Relaxed point defects in MgTa2N3 (P63/mcm)

Each is one defect in a periodic cell, named by the atoms that it adds and removes. Nearby atoms may have rearranged, and its site needn't be the most stable one. Unless it was free, the lattice is the bulk crystal's, which may come from another functional.

One interstitial H atom (HMg12N36Ta24), relaxed in r2SCAN with the lattice free:
73
Lattice="-7.8158 -4.5125 0 7.8158 -4.5124 0 0 0 10.4745" pbc="T T T"
N 0.858 -7.543 1.243
N 6.105 -4.514 1.243
N 0.858 -1.484 1.243
N -1.745 -6.001 1.254
N 3.463 -5.996 1.252
N -4.321 -4.514 1.254
N 0.895 -4.514 1.252
N -1.745 -3.026 1.254
N 3.463 -3.031 1.252
Ta -0.898 -7.467 2.616
Ta -3.481 -6.033 2.616
Ta 1.733 -6.027 2.616
Ta -6.014 -4.514 2.616
Ta -0.85 -4.514 2.616
Ta 4.354 -4.514 2.616
Ta -3.481 -2.994 2.616
Ta 1.733 -3.001 2.616
Ta -0.898 -1.56 2.616
H 0.002 -0.001 2.616
N 0.858 -7.543 3.99
N -1.745 -6.001 3.979
N 3.463 -5.996 3.981
N -4.321 -4.514 3.979
N 0.895 -4.514 3.981
N 6.105 -4.514 3.99
N -1.745 -3.026 3.979
N 3.463 -3.031 3.981
N 0.858 -1.484 3.99
Mg 2.607 -7.516 5.237
Mg 0.007 -6.015 5.237
Mg 5.207 -6.015 5.237
Ta -2.604 -4.514 5.249
Ta 2.607 -4.514 5.241
Mg 0.007 -3.013 5.237
Mg 5.207 -3.012 5.237
Mg 2.607 -1.511 5.237
Ta 0.002 -0.001 5.294
N -0.86 -7.534 6.493
N -3.461 -5.998 6.487
N 1.75 -5.997 6.491
N -6.092 -4.514 6.493
N -0.89 -4.514 6.487
N 4.32 -4.514 6.491
N -3.461 -3.029 6.487
N 1.75 -3.03 6.491
N -0.86 -1.493 6.493
Ta 0.88 -7.505 7.854
Ta -1.73 -6.027 7.854
Ta 3.482 -6.029 7.854
Ta -4.352 -4.514 7.854
Ta 0.857 -4.514 7.854
Ta 6.061 -4.514 7.854
Ta -1.73 -3 7.854
Ta 3.482 -2.998 7.854
Ta 0.88 -1.522 7.854
N -0.86 -7.534 9.214
N -3.461 -5.998 9.22
N 1.75 -5.997 9.216
N -6.092 -4.514 9.214
N -0.89 -4.514 9.22
N 4.32 -4.514 9.216
N -3.461 -3.029 9.22
N 1.75 -3.03 9.216
N -0.86 -1.493 9.214
Ta 0.002 -0.001 10.414
Mg 2.607 -7.516 10.47
Mg 0.007 -6.015 10.47
Mg 5.207 -6.015 10.47
Ta -2.604 -4.514 10.458
Ta 2.607 -4.514 10.467
Mg 0.007 -3.013 10.47
Mg 5.207 -3.012 10.47
Mg 2.607 -1.511 10.47
